Relaxed structures from a DFT study of these cases:
- an O vacancy with added N near the interface of amorphous HfO2 on amorphous In3GaZn2O8
- an O vacancy near the interface of amorphous HfO2 on amorphous In3GaZn2O8

They can include metastable forms and reference structures, such as a clean host or a free molecule. Learned potentials proposed many of the starting structures, and made any amorphous part.

A periodic cell (Ga10Hf40In30NO159Zn20, charge +1), relaxed in r2SCAN:
260
Lattice="11 0 0 0 11 0 0 0 26.6804" pbc="T T T"
In 1.751 9.257 0.237
O 4.373 5.74 0.326
O 5.051 0.047 0.541
Ga 0.886 4.085 0.745
O 3.493 8.271 0.75
In 9.668 1.845 0.944
O 10.566 5.407 0.925
Zn 5.058 1.915 1.072
O 0.452 7.799 1.157
O 7.022 5.327 1.431
Zn 6.946 7.42 1.399
O 7.442 9.642 1.465
O 8.895 7.353 1.618
In 9.641 9.415 1.785
O 0.618 2.631 1.932
O 0.737 10.24 1.897
In 1.929 0.977 1.957
O 1.982 5.046 2.015
In 4.881 9.53 1.961
Zn 7.23 0.454 2.148
In 3.688 6.515 2.095
In 8.912 5.276 2.319
O 3.587 2.208 2.432
Zn 5.931 4.139 2.436
Ga 0.781 6.459 2.419
O 9.253 0.43 2.481
O 6.436 2.302 2.491
O 9.175 3.223 2.761
O 5.414 7.628 2.758
O 3.16 10.452 2.976
Zn 3.047 3.821 3.355
O 2.174 7.318 3.364
O 4.63 5.047 3.503
O 5.832 10.753 3.514
O 10.555 5.909 3.675
In 1.562 9.251 3.661
Zn 4.296 0.907 3.827
Zn 7.783 2.408 3.916
O 10.301 9.128 3.886
In 0.025 3.473 3.979
O 7.934 5.665 4.23
O 0.725 1.371 4.281
In 10.002 0.178 4.506
In 5.874 6.586 4.589
In 9.284 7.409 4.638
O 1.903 4.012 4.895
O 7.315 8.129 4.913
O 8.063 0.722 4.967
In 6.669 9.994 5.296
O 3.61 1.591 5.466
O 7.072 3.121 5.612
O 9.842 3.729 5.651
O 1.813 9.275 5.727
Ga 8.115 4.673 5.838
O 4.068 7 5.993
In 1.587 1.356 6.205
In 2.647 5.366 6.287
O 6.306 5.478 6.33
O 4.726 9.879 6.287
O 10.714 0.128 6.531
Ga 3.348 8.634 6.524
Zn 5.394 3.629 6.576
O 9.84 7.982 6.55
Ga 4.327 0.603 6.873
Zn 0.275 9.212 6.948
In 7.643 1.496 6.953
O 7.366 10.463 7.219
O 8.807 5.369 7.417
O 5.592 1.795 7.468
O 4.027 4.499 7.582
O 1.061 5.688 7.554
In 10.586 4.146 7.674
Zn 5.493 6.578 7.696
O 2.757 0.431 7.788
Ga 8.796 7.161 7.811
O 0.877 2.419 7.917
O 9.102 2.45 8.045
O 2.821 8.223 8.261
O 7.104 7.656 8.377
In 10.365 0.708 8.539
O 0.556 9.838 8.838
Zn 1.684 6.747 9.044
In 6.958 9.684 9.086
Zn 2.077 2.119 9.415
O 9.674 7.397 9.388
In 2.758 9.986 9.398
Zn 5.436 1.381 9.511
O 4.981 6.671 9.587
O 4.945 10.469 9.584
O 7.305 1.358 9.687
In 8.13 3.391 9.713
In 4.439 4.514 9.71
O 8.982 10.137 9.707
O 10.042 4.464 9.821
O 3.978 2.505 9.861
O 6.574 4.659 9.956
Ga 10.479 8.955 10.076
O 2.688 5.608 10.333
O 10.408 1.303 10.497
In 6.874 6.773 10.584
O 2.248 0.521 10.672
O 0.751 7.481 10.705
Ga 10.202 6.142 10.757
O 6.512 8.909 11.055
O 1.645 2.963 11.226
In 3.784 7.168 11.247
In 8.517 0.664 11.261
O 3.323 9.136 11.425
Ga 5.09 10.038 11.558
O 8.526 2.839 11.732
In 10.625 3.074 11.723
Zn 0.725 0.362 11.837
N 8.658 6.759 11.787
In 3.538 1.873 11.937
O 10.724 9.603 11.897
O 4.077 4.002 12.115
O 5.386 0.826 12.177
In 2.088 4.739 12.231
O 10.989 5.181 12.192
O 5.472 6.62 12.47
In 1.205 8.263 12.758
In 8.904 8.647 12.923
O 7.968 10.659 12.93
O 8.524 5.962 12.993
Zn 8.031 4.088 13.079
O 2.639 6.629 13.112
O 10.725 1.411 13.154
Ga 5.032 5.007 13.288
O 2.517 0.9 13.507
O 5.08 9.746 13.549
O 6.345 3.901 13.845
O 10.588 7.508 13.813
Zn 5.84 7.949 13.914
O 1.151 3.825 13.987
Hf 6.307 0.296 14.207
Hf 10.767 5.533 14.302
Zn 3.286 10.289 14.303
O 9.356 4.094 14.478
O 7.621 8.255 14.465
O 2.18 8.687 14.619
Zn 9.763 0.546 14.734
Hf 1.123 1.938 14.711
O 4.265 5.226 14.97
O 5.178 1.822 15.106
Hf 3.082 6.939 15.319
O 0.454 10.759 15.306
O 8.011 0.439 15.361
Zn 8.195 6.776 15.519
O 4.853 7.896 15.625
O 1.354 5.905 15.687
O 10.473 2.158 15.835
Hf 5.785 3.825 15.821
O 5.791 10.636 16.126
O 2.453 2.269 16.203
O 9.851 5.878 16.178
O 6.896 5.424 16.337
O 3.064 10.619 16.26
O 7.439 2.76 16.457
Hf 9.29 3.697 16.466
Hf 1.316 9.635 16.669
Hf 4.298 1.084 16.834
O 7.614 7.834 17.149
O 2.42 7.738 17.22
Hf 5.804 8.83 17.153
Hf 7.777 0.861 17.317
O 4.558 3.358 17.349
O 10.746 8.201 17.381
O 0.148 4.08 17.552
Hf 0.587 6.323 17.56
O 9.477 10.636 17.652
Hf 2.059 3.258 17.877
O 8.641 4.611 18.215
O 5.925 1.212 18.291
O 9.223 2.04 18.265
Hf 7.111 5.955 18.322
O 5.259 7.326 18.402
Hf 9.021 8.762 18.364
O 4.486 9.853 18.484
O 7.213 9.986 18.491
O 1.267 10.619 18.464
O 3.349 1.799 18.662
O 2.166 5.149 18.662
O 0.891 2.117 19.107
Hf 10.485 0.533 19.213
O 5.976 4.746 19.293
Hf 5.233 2.941 19.424
Hf 10.072 3.651 19.439
Hf 3.626 8.114 19.378
O 10.691 5.844 19.49
O 8.338 7.139 19.524
O 1.524 7.715 19.771
O 10.003 9.454 20.015
Hf 5.892 10.651 20.001
Hf 2.493 0.635 20.092
O 6.829 2.389 20.493
Hf 1.546 5.761 20.597
O 3.646 6.51 20.623
O 4.523 0.997 20.717
O 9.833 1.923 20.71
O 8.742 4.467 20.751
O 2.728 9.698 20.757
O 5.069 8.983 20.884
O 0.631 0.164 21.001
O 0.507 3.968 21.033
O 4.308 3.652 21.13
Hf 9.314 6.321 21.14
Hf 0.712 9.05 21.192
O 7.315 10.605 21.366
O 2.312 1.896 21.714
O 0.118 6.962 21.879
Hf 7.492 3.439 21.972
Hf 0.329 2.125 22.07
O 8.057 7.6 22.104
Hf 4.418 5.465 22.194
O 6.437 5.181 22.375
O 2.278 5.616 22.513
Hf 4.166 2.12 22.635
Hf 3.911 9.122 22.586
Hf 8.223 9.515 22.658
O 1.973 8.549 22.837
O 10.237 9.39 22.808
O 4.231 0.011 23.122
O 8.888 5.366 23.104
O 6.204 2.335 23.265
O 8.9 2.598 23.287
O 4.797 7.355 23.272
O 4.053 4.034 23.611
O 0.63 0.657 23.726
O 0.452 3.234 23.81
Hf 7.296 6.57 23.799
Hf 1.373 6.834 23.8
O 7.292 8.636 24.265
O 8.624 10.909 24.271
Hf 9.754 4.189 24.536
O 3.234 1.821 24.552
Hf 7.536 1.709 24.695
Hf 10.529 10.241 24.684
O 6.155 0.178 24.95
O 10.96 5.894 24.912
O 3.74 9.194 24.878
O 5.783 5.787 24.993
O 2.827 6.283 25.049
Hf 4.149 0.114 25.262
Hf 1.199 1.891 25.259
O 0.6 8.486 25.25
O 8.089 3.501 25.523
O 8.431 6.287 25.52
Hf 3.893 4.311 25.576
Hf 4.505 7.374 25.573
Hf 7.321 9.868 26.054
O 10.861 0.573 26.198
O 10.647 3.135 26.208
O 9.326 9.145 26.231
O 5.34 3.152 26.331
O 2.217 3.496 26.292
Zn 6.8 4.7 26.302
Hf 10.081 7.109 26.355
O 2.403 0.318 26.512
O 6.049 8.301 26.553
O 7.945 0.956 26.677

A periodic cell (Ga10Hf40In30NO159Zn20, charge +4, net moment 1 μB), relaxed in r2SCAN:
260
Lattice="11 0 0 0 11 0 0 0 26.6804" pbc="T T T"
O 4.386 5.743 0.336
In 1.744 9.255 0.252
O 5.067 0.026 0.521
Ga 0.876 4.084 0.742
O 3.496 8.273 0.752
In 9.667 1.838 0.935
O 10.566 5.411 0.944
Zn 5.06 1.892 1.048
O 0.45 7.799 1.168
O 7.021 5.325 1.443
Zn 6.945 7.416 1.385
O 7.441 9.646 1.47
O 8.891 7.352 1.599
In 9.632 9.402 1.801
In 1.929 0.969 1.937
O 0.613 2.622 1.927
O 0.723 10.237 1.917
O 1.98 5.046 2.012
In 4.879 9.529 1.962
In 3.683 6.517 2.1
Zn 7.227 0.442 2.167
In 8.911 5.288 2.33
O 3.587 2.197 2.417
Zn 5.901 4.116 2.39
Ga 0.775 6.453 2.427
O 9.252 0.424 2.482
O 6.419 2.279 2.485
O 9.17 3.228 2.76
O 5.422 7.627 2.759
O 3.155 10.449 2.977
Zn 3.028 3.814 3.317
O 2.171 7.306 3.388
O 4.626 5.033 3.499
O 5.822 10.734 3.534
O 10.558 5.91 3.702
In 1.562 9.244 3.662
Zn 4.296 0.913 3.808
Zn 7.778 2.403 3.885
O 10.297 9.105 3.937
In 0 3.461 3.966
O 0.698 1.369 4.301
O 7.96 5.665 4.257
In 9.998 0.163 4.503
In 5.915 6.555 4.537
In 9.317 7.39 4.726
O 8.057 0.703 4.944
O 1.88 3.971 4.873
O 7.339 8.1 4.982
In 6.67 9.97 5.297
O 3.607 1.58 5.468
O 7.051 3.102 5.585
O 9.806 3.699 5.661
O 1.803 9.289 5.743
Ga 8.087 4.656 5.852
O 4.052 6.992 6.01
In 1.575 1.352 6.196
In 2.622 5.346 6.222
O 6.282 5.44 6.3
O 4.741 9.857 6.346
Zn 5.349 3.587 6.486
Ga 3.337 8.635 6.511
O 10.697 0.104 6.563
O 9.882 7.892 6.707
Ga 4.316 0.592 6.859
In 7.654 1.495 6.888
Zn 0.27 9.214 6.969
O 7.395 10.47 7.226
O 5.604 1.763 7.468
O 3.953 4.385 7.505
O 8.774 5.31 7.48
O 1.039 5.64 7.528
Zn 5.461 6.648 7.549
In 10.572 4.086 7.635
O 2.746 0.447 7.806
O 0.838 2.371 7.938
Ga 8.764 7.091 7.895
O 9.068 2.395 8.086
O 7.06 7.681 8.28
O 2.81 8.243 8.267
In 10.348 0.676 8.565
Zn 1.705 6.75 8.939
O 0.457 9.763 8.924
In 6.898 9.69 9.049
Zn 2.109 2.11 9.37
O 4.988 6.606 9.443
In 2.686 9.995 9.387
Zn 5.422 1.366 9.451
In 4.461 4.509 9.578
O 4.887 10.475 9.64
In 8.104 3.312 9.742
O 7.271 1.305 9.793
O 3.992 2.521 9.845
O 10.068 4.369 9.825
O 9.171 7.226 9.788
O 8.9 10.049 9.806
O 6.615 4.663 9.974
Ga 10.345 8.901 10.187
O 2.705 5.657 10.271
In 6.917 6.76 10.392
O 10.354 1.214 10.559
O 0.597 7.401 10.564
O 2.275 0.535 10.689
Ga 10.296 5.998 10.692
O 6.375 8.776 10.948
In 3.902 7.177 11.118
O 1.624 2.968 11.193
In 8.463 0.582 11.329
O 3.212 9.067 11.43
Ga 5.077 10.024 11.541
In 10.618 3.026 11.697
Zn 0.758 0.378 11.847
O 8.53 2.843 11.796
In 3.591 1.887 11.898
O 10.863 9.578 11.964
O 4.068 3.988 12.094
In 2.094 4.771 12.095
O 5.43 0.81 12.214
O 10.91 5.179 12.239
O 8.242 6.163 12.169
O 5.47 6.595 12.401
N 8.386 7.396 12.64
In 1.403 8.25 12.651
Zn 8.103 4.167 13.1
O 2.642 6.577 13.115
O 8.062 10.6 13.084
O 10.823 1.434 13.232
Ga 5.022 5 13.249
O 2.6 0.944 13.515
O 5.137 9.695 13.47
In 9.595 9.211 13.726
O 6.421 4.025 13.841
O 10.779 7.449 13.82
Zn 5.85 7.912 13.824
O 1.309 3.927 13.949
O 7.857 7.564 13.955
Hf 6.263 0.348 14.225
Zn 3.364 10.291 14.33
Hf 0.03 5.564 14.427
O 9.38 4.365 14.484
Hf 1.308 2.112 14.641
O 2.253 8.705 14.581
Zn 9.732 0.802 14.874
O 4.297 5.229 14.949
O 5.209 1.893 15.11
O 10.824 10.146 15.173
Hf 3.151 6.96 15.307
O 7.931 0.43 15.456
O 4.963 7.861 15.553
Zn 8.29 6.611 15.695
O 10.643 2.235 15.795
Hf 5.8 3.867 15.818
O 1.517 5.868 15.839
O 5.502 10.571 15.953
O 2.75 10.864 16.141
O 2.529 2.479 16.187
O 10.023 5.913 16.238
O 7.527 2.829 16.389
O 6.853 5.481 16.399
Hf 9.364 3.765 16.512
Hf 1.222 9.578 16.65
Hf 4.224 1.137 16.806
O 7.674 8.003 16.909
Hf 5.79 8.881 17.141
O 2.429 7.881 17.179
Hf 7.792 0.985 17.391
O 4.637 3.398 17.38
O 10.731 8.212 17.43
O 0.184 4.115 17.61
Hf 0.659 6.387 17.707
O 9.435 10.709 17.699
Hf 2.067 3.323 17.93
O 5.905 1.222 18.212
O 9.292 2.134 18.21
O 8.649 4.669 18.179
Hf 7.042 5.971 18.389
O 5.287 7.357 18.366
Hf 8.991 8.809 18.356
O 4.434 9.89 18.418
O 7.156 10.001 18.432
O 1.206 10.612 18.401
O 3.346 1.807 18.624
O 2.216 5.188 18.718
O 0.923 2.117 19.119
Hf 10.497 0.559 19.231
Hf 5.227 2.932 19.438
O 5.999 4.755 19.394
Hf 3.613 8.149 19.393
Hf 10.081 3.699 19.48
O 10.686 5.862 19.513
O 8.303 7.186 19.467
O 1.512 7.695 19.695
O 9.997 9.46 20.001
Hf 5.879 10.664 19.995
Hf 2.488 0.654 20.083
O 6.861 2.35 20.416
O 4.518 1.023 20.68
O 9.831 1.956 20.699
O 8.71 4.515 20.726
Hf 1.555 5.778 20.668
O 3.645 6.562 20.656
O 2.703 9.695 20.71
O 5.048 9.008 20.839
O 0.628 0.166 20.991
O 0.521 3.984 21.034
O 4.311 3.656 21.133
Hf 9.297 6.364 21.156
Hf 0.697 9.055 21.186
O 7.32 10.604 21.32
O 2.307 1.898 21.702
Hf 7.482 3.42 21.934
O 0.128 6.98 21.863
Hf 0.327 2.126 22.09
O 8.02 7.627 22.071
Hf 4.44 5.474 22.217
O 6.454 5.166 22.387
O 2.29 5.631 22.549
Hf 3.908 9.113 22.593
Hf 4.157 2.129 22.651
Hf 8.22 9.536 22.652
O 1.973 8.557 22.814
O 10.234 9.393 22.792
O 4.223 0.01 23.094
O 8.928 5.426 23.081
O 6.205 2.321 23.211
O 8.895 2.631 23.249
O 4.827 7.362 23.256
O 4.066 4.037 23.62
O 0.619 0.669 23.715
O 0.452 3.246 23.804
Hf 7.3 6.584 23.801
Hf 1.382 6.858 23.845
O 8.633 10.932 24.247
O 7.313 8.646 24.262
O 3.232 1.815 24.547
Hf 9.747 4.214 24.529
Hf 7.535 1.716 24.676
Hf 10.526 10.247 24.686
O 6.152 0.189 24.928
O 10.971 5.899 24.928
O 3.751 9.184 24.851
O 5.789 5.8 24.993
O 2.836 6.296 25.066
O 0.607 8.494 25.249
Hf 4.149 0.105 25.252
Hf 1.196 1.9 25.257
O 8.078 3.512 25.488
O 8.44 6.267 25.512
Hf 3.895 4.317 25.592
Hf 4.519 7.379 25.588
Hf 7.32 9.887 26.059
O 10.87 0.574 26.194
O 10.636 3.143 26.199
O 9.325 9.153 26.227
O 5.343 3.161 26.337
O 2.215 3.495 26.292
Zn 6.813 4.71 26.303
Hf 10.074 7.114 26.366
O 2.408 0.305 26.509
O 6.059 8.308 26.548
O 7.949 0.963 26.654

A periodic cell (Ga10Hf40In30NO159Zn20, charge +4, net moment 1 μB), relaxed in r2SCAN:
260
Lattice="11 0 0 0 11 0 0 0 26.6804" pbc="T T T"
In 1.749 9.255 0.246
O 4.39 5.743 0.34
O 5.072 0.032 0.519
Ga 0.881 4.089 0.739
O 3.495 8.271 0.756
In 9.668 1.842 0.931
O 10.571 5.413 0.945
Zn 5.062 1.898 1.045
O 0.458 7.8 1.173
O 7.024 5.329 1.443
Zn 6.951 7.417 1.382
O 7.443 9.643 1.47
O 8.897 7.351 1.602
In 9.632 9.403 1.796
In 1.931 0.968 1.932
O 0.623 2.627 1.926
O 0.724 10.238 1.908
O 1.987 5.051 2.006
In 4.887 9.528 1.951
Zn 7.229 0.453 2.136
In 3.687 6.521 2.102
In 8.916 5.287 2.325
O 3.59 2.193 2.409
Zn 5.903 4.123 2.39
Ga 0.779 6.452 2.428
O 9.255 0.425 2.473
O 6.418 2.287 2.482
O 9.173 3.225 2.746
O 5.426 7.629 2.758
O 3.16 10.447 2.967
Zn 3.035 3.813 3.297
O 2.174 7.299 3.403
O 4.627 5.035 3.503
O 5.829 10.741 3.514
In 1.563 9.242 3.642
O 10.564 5.908 3.703
Zn 4.301 0.912 3.799
Zn 7.781 2.402 3.875
In 0.011 3.446 3.944
O 10.304 9.102 3.932
O 7.968 5.661 4.248
O 0.71 1.355 4.284
In 10.002 0.16 4.487
In 5.93 6.559 4.528
In 9.329 7.386 4.72
O 1.884 3.971 4.849
O 8.063 0.705 4.931
O 7.358 8.102 4.964
In 6.683 9.971 5.265
O 3.613 1.576 5.461
O 7.054 3.103 5.578
O 9.811 3.687 5.63
O 1.815 9.326 5.722
Ga 8.095 4.652 5.838
O 4.057 7.005 5.971
In 1.591 1.298 6.176
In 2.627 5.362 6.166
O 6.299 5.451 6.293
O 4.759 9.871 6.316
O 10.703 0.083 6.54
Zn 5.364 3.602 6.492
Ga 3.355 8.658 6.466
O 9.896 7.88 6.714
Ga 4.334 0.6 6.853
In 7.65 1.486 6.874
Zn 0.289 9.2 6.958
O 7.395 10.462 7.199
O 5.606 1.78 7.471
O 3.977 4.457 7.487
O 8.8 5.294 7.464
O 1.064 5.633 7.505
Zn 5.404 6.611 7.536
In 10.607 4.06 7.578
O 2.772 0.435 7.81
O 0.861 2.346 7.908
Ga 8.771 7.071 7.888
O 9.086 2.379 8.048
O 7.06 7.674 8.244
O 2.84 8.258 8.214
In 10.368 0.668 8.533
Zn 1.804 6.75 8.883
O 0.483 9.767 8.905
In 6.904 9.699 9.026
Zn 2.116 2.069 9.357
In 2.712 9.974 9.39
Zn 5.428 1.361 9.464
O 4.939 6.629 9.452
In 4.429 4.501 9.573
O 4.91 10.458 9.645
O 7.288 1.272 9.737
In 8.1 3.305 9.673
O 3.991 2.509 9.841
O 10.121 4.316 9.754
O 6.596 4.655 9.817
O 9.153 7.142 9.825
O 8.918 10.012 9.759
Ga 10.374 8.905 10.171
O 2.697 5.651 10.276
In 6.882 6.771 10.261
O 10.375 1.188 10.525
Ga 10.461 5.956 10.528
O 0.637 7.421 10.468
O 2.269 0.513 10.692
O 6.441 8.774 10.953
O 1.645 2.963 11.178
In 3.917 7.138 11.212
In 8.481 0.547 11.283
O 3.229 9.049 11.412
Ga 5.097 10.007 11.549
In 10.632 3.012 11.644
O 8.537 2.787 11.71
Zn 0.744 0.348 11.85
In 3.579 1.879 11.902
O 10.808 9.552 11.963
O 4.084 4.006 12.088
In 2.095 4.76 12.107
O 5.415 0.814 12.205
O 10.888 5.178 12.162
N 7.916 5.808 12.158
O 5.539 6.599 12.477
O 8.614 6.57 12.669
In 1.386 8.272 12.656
O 2.67 6.591 13.068
O 8.056 10.713 13.081
O 10.806 1.447 13.199
Zn 8.052 3.721 13.243
Ga 5.017 5.002 13.285
O 2.569 0.943 13.517
O 5.119 9.698 13.47
O 10.775 7.439 13.758
In 9.494 9.171 13.808
O 1.272 3.94 13.928
O 6.366 3.96 13.886
Zn 5.987 7.98 13.902
Hf 6.251 0.341 14.237
O 7.861 7.998 14.31
Zn 3.352 10.294 14.33
Hf 10.974 5.566 14.398
O 9.359 4.303 14.451
Hf 1.268 2.121 14.631
O 2.244 8.704 14.56
Zn 9.711 0.786 14.843
O 4.277 5.229 14.969
O 5.191 1.883 15.145
O 10.817 10.146 15.166
Hf 3.138 6.983 15.313
O 7.918 0.436 15.472
O 4.933 7.872 15.585
Zn 8.25 6.739 15.692
O 10.604 2.229 15.777
O 1.471 5.887 15.786
Hf 5.763 3.877 15.878
O 5.501 10.559 15.969
O 2.491 2.441 16.179
O 9.968 5.913 16.192
O 2.745 10.821 16.154
O 7.501 2.836 16.406
O 6.87 5.475 16.387
Hf 9.335 3.779 16.509
Hf 1.183 9.584 16.664
Hf 4.202 1.103 16.818
O 7.601 7.909 17.132
O 2.369 7.871 17.161
Hf 5.763 8.874 17.175
Hf 7.781 0.986 17.403
O 4.542 3.428 17.397
O 10.684 8.203 17.448
O 0.182 4.126 17.576
Hf 0.631 6.375 17.674
O 9.429 10.706 17.717
Hf 2.083 3.328 17.915
O 5.887 1.248 18.211
O 9.284 2.146 18.208
O 8.662 4.694 18.185
Hf 7.072 6.002 18.381
O 5.227 7.359 18.392
Hf 8.975 8.819 18.421
O 4.42 9.911 18.436
O 1.19 10.617 18.413
O 7.147 10.038 18.455
O 3.329 1.795 18.628
O 2.196 5.205 18.702
O 0.913 2.143 19.115
Hf 10.491 0.576 19.235
O 5.997 4.753 19.341
Hf 5.213 2.951 19.441
Hf 3.607 8.165 19.424
Hf 10.095 3.708 19.472
O 10.692 5.866 19.513
O 8.313 7.179 19.538
O 1.512 7.722 19.725
O 9.982 9.482 20.046
Hf 5.874 10.691 20.015
Hf 2.479 0.667 20.101
O 6.844 2.349 20.425
O 4.504 1.039 20.695
O 9.824 1.97 20.7
O 8.716 4.504 20.727
Hf 1.555 5.79 20.66
O 3.64 6.567 20.669
O 2.699 9.72 20.743
O 5.043 9.024 20.854
O 0.62 0.186 20.999
O 0.515 3.997 21.044
O 4.306 3.673 21.134
Hf 9.306 6.349 21.177
Hf 0.697 9.068 21.207
O 7.309 10.608 21.345
O 2.3 1.916 21.715
Hf 7.486 3.42 21.934
O 0.132 6.984 21.876
Hf 0.316 2.139 22.095
O 8.038 7.623 22.102
Hf 4.438 5.484 22.226
O 6.454 5.17 22.381
O 2.287 5.631 22.55
Hf 3.905 9.125 22.607
Hf 4.155 2.141 22.654
Hf 8.222 9.536 22.664
O 1.973 8.562 22.833
O 10.237 9.396 22.811
O 4.221 0.021 23.104
O 8.918 5.41 23.093
O 6.205 2.329 23.22
O 8.898 2.625 23.256
O 4.825 7.37 23.266
O 4.065 4.043 23.623
O 0.618 0.675 23.721
O 0.454 3.252 23.812
Hf 7.3 6.582 23.808
Hf 1.38 6.854 23.842
O 7.308 8.648 24.272
O 8.632 10.932 24.26
Hf 9.749 4.211 24.537
O 3.234 1.826 24.554
Hf 7.533 1.719 24.679
Hf 10.527 10.251 24.695
O 6.154 0.19 24.928
O 10.968 5.9 24.93
O 3.75 9.192 24.862
O 5.786 5.798 24.994
O 2.836 6.296 25.069
Hf 4.151 0.115 25.255
Hf 1.2 1.904 25.259
O 0.605 8.494 25.256
O 8.084 3.508 25.501
O 8.439 6.274 25.52
Hf 3.898 4.32 25.594
Hf 4.517 7.38 25.588
Hf 7.319 9.886 26.058
O 10.872 0.581 26.202
O 10.642 3.146 26.204
O 9.326 9.155 26.231
O 5.349 3.161 26.332
O 2.219 3.497 26.296
Zn 6.814 4.712 26.304
Hf 10.078 7.117 26.367
O 2.41 0.308 26.509
O 6.053 8.311 26.554
O 7.942 0.964 26.664
